Relaxed structures from a DFT study of interstitial B at the Σ5 (310)[001] symmetric tilt grain boundary in L12 Al3Sc

They can include metastable forms and reference structures, such as a clean host or a free molecule. Learned potentials proposed many of the starting structures, and made any amorphous part.

A periodic cell (Al132BSc44), relaxed in r2SCAN with the first 24 atoms held:
177
Lattice="8.1732 0 0 4.0866 12.923 0 0 0 29.1493" pbc="T T T"
Al 3.065 8.679 0.652
Al 7.152 8.679 0.652
Al 3.065 2.18 0.864
Al 7.152 2.18 0.864
Al 1.022 0.281 1.239
Al 5.108 0.281 1.239
Al 5.108 6.674 1.205
Al 9.195 6.674 1.205
Al 3.065 4.714 1.862
Al 7.152 4.714 1.862
Sc 7.152 11.267 1.947
Sc 11.238 11.267 1.947
Al 3.065 8.885 27.265
Al 7.152 8.885 27.265
Al 3.065 2.257 27.366
Al 7.152 2.257 27.366
Sc 5.108 10.694 28.375
Sc 9.195 10.694 28.375
Al 7.152 12.734 28.604
Al 11.238 12.734 28.604
Sc 5.108 3.984 28.725
Sc 9.195 3.984 28.725
Al 3.065 6.12 28.768
Al 7.152 6.12 28.768
Al 5.107 9.313 2.427
Al 9.195 9.313 2.427
Al 1.022 2.92 2.497
Al 5.109 2.92 2.497
Al 3.065 0.92 3.247
Al 7.152 0.92 3.247
Sc 3.065 7.36 3.211
Sc 7.151 7.361 3.209
Al 5.109 5.432 3.84
Al 9.193 5.433 3.841
Al 5.107 11.908 3.843
Al 9.194 11.908 3.843
Sc 3.065 3.52 4.523
Sc 7.152 3.52 4.524
Al 7.151 9.949 4.483
Al 11.237 9.95 4.482
Al 1.02 1.566 5.136
Al 5.108 1.565 5.137
Al 5.108 8.018 5.137
Al 9.194 8.018 5.138
Al 3.063 6.086 5.8
Al 7.15 6.086 5.798
Sc 7.15 12.544 5.771
Sc 11.237 12.543 5.775
Al 5.108 4.154 6.449
Al 9.193 4.154 6.449
Al 5.107 10.598 6.423
Al 9.194 10.598 6.423
Al 3.063 2.204 7.082
Al 7.151 2.204 7.087
Sc 3.063 8.657 7.098
Sc 7.149 8.656 7.101
Al 1.019 0.268 7.71
Al 5.107 0.268 7.71
Al 5.105 6.726 7.73
Al 9.194 6.726 7.73
Sc 3.062 4.793 8.383
Sc 7.149 4.795 8.393
Al 7.149 11.245 8.351
Al 11.236 11.245 8.352
Al 1.023 2.847 9.028
Al 5.101 2.848 9.029
Al 5.103 9.293 9.033
Al 9.195 9.294 9.032
Sc 3.062 0.887 9.642
Sc 7.149 0.891 9.657
Al 7.149 7.366 9.724
Al 3.062 7.356 9.754
Al 5.092 5.474 10.34
Al 9.204 5.473 10.341
Al 5.108 11.896 10.277
Al 9.19 11.896 10.277
Al 3.061 3.441 10.947
Al 7.149 3.448 10.942
Sc 7.149 9.96 10.897
Sc 11.236 9.975 10.899
Al 1.028 1.494 11.596
Al 5.097 1.494 11.596
Al 5.09 8.069 11.747
Al 9.207 8.069 11.748
Sc 7.148 6.043 12.332
Al 7.148 12.472 12.303
Al 11.236 12.466 12.317
Sc 3.062 5.949 12.456
Al 5.138 3.999 12.607
Al 9.158 4.001 12.609
Al 5.11 10.683 12.777
Al 9.189 10.683 12.776
Sc 3.062 2.207 13.649
Sc 7.148 2.168 13.622
Al 1.032 0.228 14.047
Al 5.092 0.228 14.047
Sc 3.064 9.025 14.141
Sc 7.151 8.99 14.115
Al 5.102 6.903 14.174
Al 9.198 6.9 14.173
Al 1.539 4.348 15.064
Al 4.596 4.349 15.062
Al 5.125 10.8 15.432
Al 9.174 10.8 15.431
Al 3.066 6.489 15.831
Al 7.151 6.621 15.782
Al 11.239 12.732 15.812
Al 7.152 4.019 15.864
Al 7.152 12.851 15.858
Al 5.085 8.281 16.441
Al 9.22 8.281 16.44
Sc 0.85 1.918 16.538
Sc 5.284 1.917 16.538
Al 7.151 10.082 17.06
Al 11.238 10.081 17.061
Al 3.067 3.615 17.205
Sc 5.252 5.467 17.716
Sc 9.054 5.468 17.716
Al 5.108 12.125 17.793
Al 9.199 12.126 17.793
B 7.156 3.398 17.914
Al 3.067 1.089 18.401
Al 3.067 7.467 18.43
Al 7.154 1.116 18.531
Al 7.152 7.523 18.456
Sc 5.104 9.458 19.096
Sc 9.199 9.458 19.096
Al 5.197 2.985 19.169
Al 9.113 2.986 19.169
Al 3.065 4.935 19.72
Al 7.152 11.396 19.7
Al 11.239 11.392 19.734
Al 7.152 4.845 19.779
Sc 1.038 0.386 20.4
Sc 5.097 0.386 20.399
Al 5.113 6.832 20.357
Al 9.193 6.832 20.357
Al 3.066 8.775 21.028
Al 7.152 8.786 21.031
Al 3.066 2.338 21.052
Al 7.154 2.322 21.107
Sc 5.097 4.28 21.739
Sc 9.21 4.281 21.739
Al 5.112 10.722 21.685
Al 9.194 10.722 21.685
Al 3.066 6.222 22.316
Al 7.152 6.21 22.334
Al 7.153 12.652 22.326
Al 11.24 12.655 22.331
Al 1.028 1.679 22.981
Al 5.104 1.679 22.982
Sc 5.111 8.136 22.987
Sc 9.194 8.136 22.987
Al 7.153 10.077 23.64
Al 11.24 10.074 23.64
Al 3.067 3.639 23.656
Al 7.153 3.636 23.655
Al 5.105 5.575 24.339
Al 9.2 5.575 24.339
Sc 5.111 12.024 24.261
Sc 9.195 12.025 24.26
Al 3.067 1.024 24.891
Al 7.153 1.023 24.892
Al 3.067 7.464 24.941
Al 7.153 7.462 24.944
Sc 1.022 2.971 25.509
Sc 5.109 2.97 25.51
Al 5.109 9.483 25.59
Al 9.195 9.483 25.59
Al 7.152 11.399 26.23
Al 11.238 11.401 26.23
Al 3.066 4.869 26.348
Al 7.152 4.867 26.352
Al 1.022 0.445 26.905
Al 5.108 0.445 26.904
Sc 5.108 6.906 26.952
Sc 9.195 6.906 26.951

A periodic cell (Al132BSc44), relaxed in r2SCAN with the first 24 atoms held:
177
Lattice="8.1732 0 0 4.0866 12.923 0 0 0 29.1493" pbc="T T T"
Al 3.065 8.679 0.652
Al 7.152 8.679 0.652
Al 3.065 2.18 0.864
Al 7.152 2.18 0.864
Al 1.022 0.281 1.239
Al 5.108 0.281 1.239
Al 5.108 6.674 1.205
Al 9.195 6.674 1.205
Al 3.065 4.714 1.862
Al 7.152 4.714 1.862
Sc 7.152 11.267 1.947
Sc 11.238 11.267 1.947
Al 3.065 8.885 27.265
Al 7.152 8.885 27.265
Al 3.065 2.257 27.366
Al 7.152 2.257 27.366
Sc 5.108 10.694 28.375
Sc 9.195 10.694 28.375
Al 7.152 12.734 28.604
Al 11.238 12.734 28.604
Sc 5.108 3.984 28.725
Sc 9.195 3.984 28.725
Al 3.065 6.12 28.768
Al 7.152 6.12 28.768
Al 5.107 9.31 2.431
Al 9.195 9.31 2.433
Al 1.023 2.922 2.502
Al 5.108 2.921 2.503
Sc 3.065 7.356 3.223
Sc 7.152 7.359 3.217
Al 3.066 0.924 3.251
Al 7.151 0.924 3.252
Al 5.109 11.909 3.845
Al 9.193 11.909 3.845
Al 5.111 5.432 3.856
Al 9.191 5.433 3.856
Sc 3.066 3.525 4.539
Sc 7.152 3.52 4.536
Al 7.15 9.949 4.485
Al 11.237 9.947 4.487
Al 1.023 1.57 5.146
Al 5.107 1.569 5.145
Al 5.107 8.012 5.152
Al 9.196 8.013 5.153
Al 3.064 6.087 5.839
Al 7.151 6.079 5.815
Sc 7.15 12.548 5.776
Sc 11.237 12.549 5.772
Al 5.109 10.595 6.42
Al 9.193 10.595 6.42
Al 5.107 4.153 6.473
Al 9.196 4.154 6.473
Al 3.064 2.205 7.098
Al 7.151 2.202 7.102
Sc 7.15 8.646 7.104
Sc 3.064 8.657 7.13
Al 1.02 0.272 7.715
Al 5.107 0.272 7.715
Al 5.112 6.72 7.779
Al 9.189 6.72 7.779
Al 7.15 11.245 8.348
Al 11.236 11.261 8.321
Sc 3.063 4.777 8.438
Sc 7.149 4.775 8.417
Al 5.126 9.305 9.018
Al 9.172 9.305 9.018
Al 1.018 2.832 9.059
Al 5.107 2.832 9.058
Sc 3.063 0.886 9.653
Sc 7.15 0.866 9.664
Al 7.149 7.34 9.735
Al 3.063 7.341 9.822
Al 5.126 11.914 10.282
Al 9.173 11.914 10.281
Al 5.113 5.414 10.379
Al 9.184 5.415 10.379
Sc 7.149 9.972 10.898
Sc 11.237 10.047 10.851
Al 3.063 3.392 11.007
Al 7.149 3.401 10.996
Al 1.017 1.487 11.643
Al 5.109 1.488 11.643
Al 5.161 8.063 11.807
Al 9.136 8.064 11.806
B 3.062 8.02 11.878
Al 7.15 12.508 12.311
Al 11.236 12.482 12.344
Sc 7.149 5.977 12.383
Sc 3.063 5.832 12.528
Al 5.148 3.958 12.687
Al 9.151 3.958 12.686
Al 5.138 10.704 12.795
Al 9.162 10.706 12.795
Sc 3.063 2.243 13.796
Sc 7.149 2.2 13.815
Al 1.034 0.19 14.046
Al 5.091 0.19 14.046
Sc 3.063 8.888 14.094
Sc 7.149 8.933 14.164
Al 5.149 6.778 14.254
Al 9.153 6.777 14.254
Al 5.083 4.233 15.218
Al 9.222 4.232 15.218
Al 5.098 10.736 15.44
Al 9.203 10.736 15.439
Al 3.066 6.24 15.779
Al 7.152 6.235 15.841
Al 7.152 12.645 15.842
Al 11.238 12.65 15.821
Sc 1.023 1.661 16.532
Sc 5.108 1.661 16.532
Al 5.116 8.211 16.461
Al 9.188 8.211 16.46
Al 3.065 3.607 17.019
Al 7.152 3.604 17.009
Al 7.151 10.009 17.084
Al 11.237 10.004 17.081
Sc 5.108 5.56 17.8
Sc 9.195 5.56 17.8
Al 5.108 12.003 17.833
Al 9.194 12.002 17.833
Al 3.066 1.019 18.436
Al 7.152 1.013 18.432
Al 3.065 7.493 18.428
Al 7.152 7.493 18.448
Al 1.02 2.971 19.073
Al 5.112 2.971 19.074
Sc 5.103 9.408 19.121
Sc 9.198 9.408 19.122
Al 3.064 4.905 19.73
Al 7.151 4.906 19.734
Al 7.151 11.356 19.736
Al 11.238 11.359 19.732
Sc 1.021 0.375 20.369
Sc 5.111 0.375 20.369
Al 5.109 6.839 20.397
Al 9.194 6.839 20.396
Al 3.064 2.324 21.015
Al 7.151 2.324 21.017
Al 3.066 8.772 21.052
Al 7.152 8.772 21.051
Sc 5.108 4.265 21.689
Sc 9.196 4.265 21.69
Al 5.108 10.717 21.69
Al 9.195 10.717 21.69
Al 3.065 6.201 22.323
Al 7.151 6.201 22.323
Al 7.152 12.652 22.312
Al 11.239 12.652 22.313
Al 1.022 1.676 22.948
Al 5.108 1.676 22.948
Sc 5.109 8.137 23
Sc 9.195 8.137 23
Al 3.065 3.628 23.623
Al 7.152 3.628 23.622
Al 7.152 10.076 23.646
Al 11.239 10.075 23.647
Al 5.108 5.563 24.321
Al 9.194 5.563 24.321
Sc 5.108 12.029 24.253
Sc 9.195 12.029 24.253
Al 3.066 1.022 24.881
Al 7.152 1.022 24.88
Al 3.067 7.457 24.942
Al 7.153 7.457 24.941
Sc 1.022 2.964 25.488
Sc 5.108 2.964 25.488
Al 5.108 9.484 25.592
Al 9.195 9.484 25.592
Al 7.151 11.402 26.228
Al 11.237 11.401 26.228
Al 3.065 4.86 26.342
Al 7.152 4.859 26.342
Al 1.022 0.445 26.898
Al 5.108 0.445 26.898
Sc 5.108 6.899 26.943
Sc 9.195 6.899 26.943

A periodic cell (Al132BSc44), relaxed in r2SCAN with the first 24 atoms held:
177
Lattice="8.1732 0 0 4.0866 12.923 0 0 0 29.1493" pbc="T T T"
Al 3.065 8.679 0.652
Al 7.152 8.679 0.652
Al 3.065 2.18 0.864
Al 7.152 2.18 0.864
Al 1.022 0.281 1.239
Al 5.108 0.281 1.239
Al 5.108 6.674 1.205
Al 9.195 6.674 1.205
Al 3.065 4.714 1.862
Al 7.152 4.714 1.862
Sc 7.152 11.267 1.947
Sc 11.238 11.267 1.947
Al 3.065 8.885 27.265
Al 7.152 8.885 27.265
Al 3.065 2.257 27.366
Al 7.152 2.257 27.366
Sc 5.108 10.694 28.375
Sc 9.195 10.694 28.375
Al 7.152 12.734 28.604
Al 11.238 12.734 28.604
Sc 5.108 3.984 28.725
Sc 9.195 3.984 28.725
Al 3.065 6.12 28.768
Al 7.152 6.12 28.768
Al 5.108 9.318 2.43
Al 9.195 9.319 2.43
Al 1.022 2.926 2.503
Al 5.108 2.925 2.503
Sc 3.065 7.37 3.213
Sc 7.151 7.37 3.213
Al 3.065 0.93 3.256
Al 7.152 0.93 3.256
Al 5.107 5.442 3.847
Al 9.194 5.441 3.845
Al 5.107 11.925 3.85
Al 9.194 11.924 3.852
Sc 3.067 3.533 4.535
Sc 7.15 3.533 4.535
Al 7.15 9.969 4.487
Al 11.238 9.969 4.487
Al 5.107 8.037 5.138
Al 9.194 8.037 5.139
Al 1.022 1.585 5.152
Al 5.108 1.582 5.157
Al 3.062 6.104 5.805
Al 7.152 6.104 5.804
Sc 7.147 12.569 5.793
Sc 11.239 12.569 5.793
Al 5.107 10.625 6.434
Al 9.194 10.629 6.435
Al 5.107 4.172 6.464
Al 9.194 4.17 6.464
Al 3.065 2.228 7.113
Al 7.148 2.227 7.113
Sc 3.064 8.69 7.092
Sc 7.149 8.69 7.092
Al 5.106 0.298 7.741
Al 5.106 6.754 7.723
Al 9.193 6.756 7.728
Al 1.019 0.304 7.752
Sc 3.057 4.817 8.406
Sc 7.153 4.817 8.407
Al 7.149 11.28 8.372
Al 11.236 11.28 8.372
Al 5.106 9.329 9.028
Al 9.193 9.329 9.03
Al 1.018 2.892 9.075
Al 5.105 2.873 9.061
Sc 3.049 0.931 9.7
Sc 7.162 0.931 9.699
Al 3.063 7.401 9.708
Al 7.148 7.401 9.708
Al 5.104 5.514 10.321
Al 9.191 5.494 10.327
Al 5.106 11.928 10.319
Al 9.193 11.923 10.298
Sc 7.142 9.98 10.906
Sc 11.243 9.98 10.906
Al 3.064 3.494 10.997
Al 7.146 3.494 10.998
Al 5.107 1.546 11.613
Al 1.02 1.589 11.768
Al 5.106 8.1 11.752
Al 9.192 8.085 11.752
Sc 3.06 6.085 12.307
Sc 7.152 6.085 12.307
Al 7.149 12.485 12.326
Al 11.238 12.487 12.324
Al 9.191 4.089 12.703
Al 5.105 4.154 12.667
Al 9.194 10.638 12.79
Al 5.106 10.684 12.795
Sc 3.304 2.235 13.794
Sc 6.908 2.239 13.795
B 1.02 2.388 14.026
Al 5.107 0.08 14.054
Al 1.02 0.234 14.061
Al 9.193 6.737 14.174
Al 5.107 6.772 14.159
Sc 3.08 8.919 14.152
Sc 7.133 8.919 14.15
Al 5.109 4.213 15.256
Al 9.195 4.185 15.267
Al 5.107 10.728 15.452
Al 9.192 10.661 15.458
Al 3.077 6.212 15.769
Al 7.139 6.211 15.769
Al 7.158 12.578 15.85
Al 11.231 12.576 15.851
Al 9.196 8.145 16.433
Al 5.108 8.172 16.428
Sc 1.022 1.642 16.475
Sc 5.108 1.609 16.545
Al 3.089 3.577 17.057
Al 7.127 3.576 17.058
Al 7.142 9.958 17.086
Al 11.244 9.959 17.084
Sc 5.108 5.548 17.812
Sc 9.195 5.514 17.784
Al 5.108 11.972 17.845
Al 9.194 11.957 17.84
Al 3.061 0.979 18.432
Al 7.156 0.979 18.432
Al 3.063 7.454 18.433
Al 7.153 7.455 18.433
Al 1.022 2.933 19.077
Al 5.109 2.942 19.08
Sc 5.107 9.365 19.119
Sc 9.194 9.367 19.111
Al 3.062 4.878 19.73
Al 7.153 4.878 19.73
Al 7.148 11.323 19.735
Al 11.239 11.323 19.735
Sc 1.022 0.346 20.369
Sc 5.109 0.344 20.37
Al 5.109 6.812 20.4
Al 9.195 6.808 20.393
Al 3.062 2.296 21.018
Al 7.154 2.295 21.017
Al 3.064 8.743 21.05
Al 7.152 8.743 21.05
Sc 5.109 4.241 21.688
Sc 9.195 4.242 21.692
Al 5.108 10.69 21.691
Al 9.196 10.688 21.687
Al 3.064 6.178 22.326
Al 7.152 6.178 22.325
Al 7.151 12.628 22.311
Al 11.239 12.628 22.312
Al 1.021 1.655 22.949
Al 5.108 1.656 22.948
Sc 5.109 8.114 23.002
Sc 9.196 8.115 23.003
Al 3.066 3.609 23.621
Al 7.153 3.609 23.622
Al 7.152 10.056 23.646
Al 11.24 10.056 23.646
Al 5.108 5.547 24.323
Al 9.195 5.548 24.322
Sc 5.109 12.013 24.253
Sc 9.196 12.012 24.251
Al 3.065 1.01 24.88
Al 7.153 1.01 24.881
Al 3.067 7.443 24.944
Al 7.154 7.443 24.943
Sc 1.022 2.954 25.487
Sc 5.108 2.952 25.486
Al 5.108 9.473 25.592
Al 9.195 9.473 25.592
Al 7.151 11.395 26.228
Al 11.238 11.394 26.228
Al 3.066 4.852 26.343
Al 7.152 4.852 26.344
Al 1.021 0.439 26.897
Al 5.108 0.439 26.897
Sc 5.108 6.893 26.944
Sc 9.195 6.892 26.943

A periodic cell (Al132BSc44), relaxed in r2SCAN with the first 24 atoms held:
177
Lattice="8.1732 0 0 4.0866 12.923 0 0 0 29.1493" pbc="T T T"
Al 3.065 8.679 0.652
Al 7.152 8.679 0.652
Al 3.065 2.18 0.864
Al 7.152 2.18 0.864
Al 1.022 0.281 1.239
Al 5.108 0.281 1.239
Al 5.108 6.674 1.205
Al 9.195 6.674 1.205
Al 3.065 4.714 1.862
Al 7.152 4.714 1.862
Sc 7.152 11.267 1.947
Sc 11.238 11.267 1.947
Al 3.065 8.885 27.265
Al 7.152 8.885 27.265
Al 3.065 2.257 27.366
Al 7.152 2.257 27.366
Sc 5.108 10.694 28.375
Sc 9.195 10.694 28.375
Al 7.152 12.734 28.604
Al 11.238 12.734 28.604
Sc 5.108 3.984 28.725
Sc 9.195 3.984 28.725
Al 3.065 6.12 28.768
Al 7.152 6.12 28.768
Al 5.108 9.309 2.425
Al 9.194 9.309 2.429
Al 1.022 2.917 2.499
Al 5.108 2.917 2.499
Sc 3.066 7.353 3.211
Sc 7.151 7.352 3.211
Al 3.065 0.917 3.251
Al 7.153 0.917 3.252
Al 5.108 5.423 3.846
Al 9.195 5.423 3.847
Al 5.108 11.903 3.846
Al 9.194 11.906 3.846
Sc 3.067 3.51 4.529
Sc 7.151 3.51 4.529
Al 7.152 9.942 4.481
Al 11.236 9.941 4.481
Al 1.022 1.558 5.145
Al 5.108 1.556 5.147
Al 5.107 8.007 5.138
Al 9.194 8.005 5.135
Al 3.063 6.071 5.804
Al 7.151 6.07 5.804
Sc 7.149 12.536 5.78
Sc 11.238 12.536 5.779
Al 5.107 10.59 6.428
Al 9.194 10.585 6.426
Al 5.108 4.139 6.461
Al 9.194 4.138 6.459
Al 3.064 2.19 7.101
Al 7.15 2.19 7.102
Sc 3.066 8.643 7.09
Sc 7.148 8.643 7.09
Al 1.019 0.256 7.723
Al 5.106 0.251 7.726
Al 5.106 6.708 7.738
Al 9.193 6.706 7.727
Sc 3.065 4.767 8.405
Sc 7.146 4.767 8.405
Al 7.147 11.23 8.353
Al 11.238 11.23 8.352
Al 5.106 9.271 9.029
Al 9.192 9.28 9.013
Al 1.018 2.83 9.059
Al 5.105 2.83 9.058
Sc 3.069 0.872 9.665
Sc 7.142 0.872 9.665
Al 3.062 7.337 9.725
Al 7.149 7.338 9.725
Al 9.191 5.432 10.337
Al 5.105 11.883 10.275
Al 9.192 11.874 10.3
Al 5.104 5.45 10.354
Sc 7.154 9.94 10.887
Sc 11.23 9.94 10.886
Al 3.072 3.416 11.001
Al 7.138 3.416 11.001
Al 1.018 1.492 11.636
Al 5.105 1.503 11.649
Al 5.106 8.026 11.736
Al 9.193 8.049 11.726
Al 7.156 12.456 12.322
Al 11.227 12.457 12.321
Sc 3.033 5.998 12.359
Sc 7.178 5.998 12.358
Al 5.105 4.034 12.694
Al 9.192 3.992 12.655
Al 9.192 10.56 12.85
Al 5.105 10.711 12.757
Sc 3.068 2.225 13.797
Sc 7.141 2.225 13.797
Al 1.018 0.204 14.026
Al 5.105 0.158 14.043
Al 5.106 6.697 14.206
Al 9.193 6.96 14.159
Sc 3.278 8.938 14.162
Sc 6.932 8.938 14.164
B 9.192 9.089 14.448
Al 5.108 4.209 15.245
Al 9.196 4.274 15.186
Al 5.105 10.81 15.479
Al 9.193 10.856 15.517
Al 3.054 6.235 15.777
Al 7.16 6.235 15.777
Al 7.145 12.667 15.835
Al 11.243 12.67 15.837
Sc 1.022 1.662 16.526
Sc 5.107 1.677 16.54
Al 5.107 8.226 16.466
Al 9.193 8.276 16.478
Al 3.052 3.627 17.007
Al 7.164 3.627 17.007
Al 7.106 10.06 17.155
Al 11.28 10.061 17.155
Sc 5.107 5.57 17.798
Sc 9.195 5.605 17.77
Al 5.107 12.028 17.887
Al 9.194 12.039 17.883
Al 3.06 1.041 18.449
Al 7.157 1.041 18.449
Al 3.074 7.522 18.415
Al 7.141 7.522 18.415
Al 1.022 3 19.065
Al 5.109 2.99 19.076
Sc 9.193 9.435 19.123
Sc 5.106 9.426 19.17
Al 3.059 4.928 19.721
Al 7.155 4.928 19.721
Al 7.145 11.383 19.761
Al 11.242 11.384 19.761
Sc 1.022 0.409 20.395
Sc 5.108 0.402 20.388
Al 5.108 6.852 20.398
Al 9.194 6.861 20.384
Al 3.063 2.348 21.023
Al 7.151 2.349 21.022
Al 3.062 8.788 21.061
Al 7.154 8.789 21.061
Sc 5.108 4.282 21.686
Sc 9.195 4.286 21.687
Al 5.108 10.736 21.71
Al 9.194 10.733 21.702
Al 3.064 6.215 22.322
Al 7.151 6.215 22.322
Al 7.152 12.673 22.327
Al 11.237 12.673 22.327
Al 1.022 1.698 22.957
Al 5.108 1.696 22.959
Sc 5.108 8.148 23.003
Sc 9.195 8.148 23.003
Al 3.065 3.644 23.625
Al 7.151 3.643 23.625
Al 7.153 10.087 23.655
Al 11.238 10.087 23.655
Al 5.108 5.574 24.322
Al 9.194 5.575 24.321
Sc 5.109 12.043 24.261
Sc 9.195 12.042 24.262
Al 3.066 1.035 24.886
Al 7.151 1.035 24.886
Al 3.066 7.464 24.943
Al 7.152 7.464 24.942
Sc 1.022 2.975 25.493
Sc 5.108 2.975 25.495
Al 5.108 9.49 25.595
Al 9.195 9.49 25.595
Al 7.151 11.405 26.231
Al 11.237 11.405 26.231
Al 3.065 4.866 26.343
Al 7.152 4.866 26.343
Al 1.022 0.451 26.903
Al 5.108 0.451 26.902
Sc 5.108 6.902 26.945
Sc 9.195 6.902 26.944

A periodic cell (Al132BSc44), relaxed in r2SCAN with the first 24 atoms held:
177
Lattice="8.1732 0 0 4.0866 12.923 0 0 0 29.1493" pbc="T T T"
Al 3.065 8.679 0.652
Al 7.152 8.679 0.652
Al 3.065 2.18 0.864
Al 7.152 2.18 0.864
Al 1.022 0.281 1.239
Al 5.108 0.281 1.239
Al 5.108 6.674 1.205
Al 9.195 6.674 1.205
Al 3.065 4.714 1.862
Al 7.152 4.714 1.862
Sc 7.152 11.267 1.947
Sc 11.238 11.267 1.947
Al 3.065 8.885 27.265
Al 7.152 8.885 27.265
Al 3.065 2.257 27.366
Al 7.152 2.257 27.366
Sc 5.108 10.694 28.375
Sc 9.195 10.694 28.375
Al 7.152 12.734 28.604
Al 11.238 12.734 28.604
Sc 5.108 3.984 28.725
Sc 9.195 3.984 28.725
Al 3.065 6.12 28.768
Al 7.152 6.12 28.768
Al 5.108 9.317 2.424
Al 9.194 9.317 2.425
Al 1.022 2.924 2.496
Al 5.108 2.924 2.497
Al 3.066 0.926 3.247
Al 7.151 0.926 3.247
Sc 3.065 7.368 3.207
Sc 7.151 7.367 3.208
Al 5.107 5.44 3.837
Al 9.195 5.44 3.838
Al 5.107 11.919 3.842
Al 9.193 11.918 3.842
Sc 3.065 3.529 4.522
Sc 7.151 3.53 4.521
Al 7.15 9.962 4.48
Al 11.236 9.961 4.48
Al 1.021 1.577 5.136
Al 5.107 1.577 5.136
Al 5.107 8.031 5.131
Al 9.194 8.032 5.131
Al 3.063 6.1 5.792
Al 7.15 6.1 5.791
Sc 7.15 12.559 5.776
Sc 11.236 12.558 5.773
Al 5.106 4.168 6.445
Al 9.194 4.168 6.444
Al 5.107 10.617 6.423
Al 9.193 10.617 6.423
Al 3.063 2.221 7.087
Al 7.15 2.221 7.085
Sc 3.063 8.68 7.087
Sc 7.149 8.68 7.088
Al 1.02 0.287 7.714
Al 5.105 0.287 7.714
Al 5.106 6.748 7.712
Al 9.193 6.748 7.711
Sc 3.062 4.811 8.385
Sc 7.148 4.811 8.379
Al 7.149 11.269 8.355
Al 11.235 11.268 8.353
Al 1.017 2.868 9.03
Al 5.106 2.867 9.029
Al 5.106 9.325 9.023
Al 9.192 9.324 9.024
Sc 7.148 0.909 9.646
Sc 3.062 0.918 9.654
Al 3.062 7.397 9.703
Al 7.148 7.394 9.707
Al 5.109 5.506 10.305
Al 9.186 5.505 10.304
Al 5.105 11.925 10.287
Al 9.192 11.925 10.288
Sc 7.148 9.99 10.9
Sc 11.235 9.989 10.899
Al 3.062 3.474 10.957
Al 7.148 3.46 10.951
Al 1.012 1.536 11.618
Al 5.112 1.536 11.618
Al 5.107 8.098 11.732
Al 9.189 8.099 11.731
Sc 3.061 6.067 12.294
Sc 7.149 6.058 12.309
Al 7.149 12.514 12.313
Al 11.235 12.514 12.319
Al 5.122 4.066 12.581
Al 9.174 4.064 12.579
Al 5.105 10.697 12.787
Al 9.192 10.696 12.787
Sc 3.062 2.318 13.719
Sc 7.148 2.266 13.755
Al 1.028 0.241 14.042
Al 5.096 0.24 14.043
Al 5.119 6.846 14.142
Al 9.18 6.851 14.142
Sc 3.062 8.932 14.133
Sc 7.148 8.949 14.144
Al 5.122 4.267 15.11
Al 9.172 4.271 15.106
Al 9.203 10.749 15.428
Al 5.095 10.75 15.427
Al 3.064 6.187 15.687
B 3.058 3.852 15.764
Al 7.152 6.31 15.786
Al 7.151 12.625 15.802
Al 11.239 12.769 15.83
Al 5.103 8.184 16.423
Al 9.2 8.182 16.424
Sc 1.168 1.78 16.533
Sc 4.966 1.776 16.534
Al 7.151 3.604 16.928
Al 7.15 9.986 17.06
Al 11.237 10.008 17.054
Al 3.068 3.434 17.799
Sc 5.074 5.491 17.785
Sc 9.23 5.489 17.783
Al 5.097 12.018 17.808
Al 9.208 12.017 17.809
Al 7.153 1.018 18.395
Al 3.065 7.475 18.389
Al 7.153 7.452 18.42
Al 3.066 0.886 18.49
Sc 5.108 9.39 19.097
Sc 9.195 9.391 19.097
Al 5.236 2.938 19.172
Al 9.07 2.939 19.172
Al 7.151 11.319 19.744
Al 11.238 11.337 19.712
Al 7.151 4.916 19.753
Al 3.064 4.991 19.871
Sc 1.004 0.339 20.395
Sc 5.13 0.339 20.395
Al 5.113 6.827 20.393
Al 9.193 6.827 20.393
Al 3.066 2.319 21.012
Al 3.065 8.744 21.039
Al 7.152 8.753 21.044
Al 7.152 2.291 21.099
Sc 5.124 4.261 21.746
Sc 9.181 4.261 21.745
Al 5.106 10.691 21.689
Al 9.199 10.691 21.689
Al 7.152 6.199 22.337
Al 7.153 12.636 22.323
Al 11.239 12.623 22.328
Al 3.066 6.2 22.377
Al 1.036 1.658 22.973
Al 5.095 1.658 22.973
Sc 5.11 8.123 23.005
Sc 9.196 8.123 23.005
Al 3.066 3.611 23.644
Al 7.153 10.063 23.646
Al 11.24 10.06 23.645
Al 7.153 3.623 23.659
Al 5.114 5.56 24.347
Al 9.191 5.561 24.347
Sc 5.11 12.013 24.258
Sc 9.196 12.013 24.258
Al 3.066 1.009 24.893
Al 7.153 1.013 24.886
Al 3.067 7.455 24.956
Al 7.153 7.452 24.951
Sc 1.024 2.957 25.502
Sc 5.107 2.957 25.502
Al 5.108 9.477 25.595
Al 9.196 9.478 25.595
Al 7.151 11.396 26.231
Al 11.238 11.396 26.231
Al 3.065 4.858 26.353
Al 7.152 4.858 26.355
Al 1.021 0.44 26.903
Al 5.109 0.44 26.903
Sc 5.108 6.901 26.954
Sc 9.195 6.901 26.954
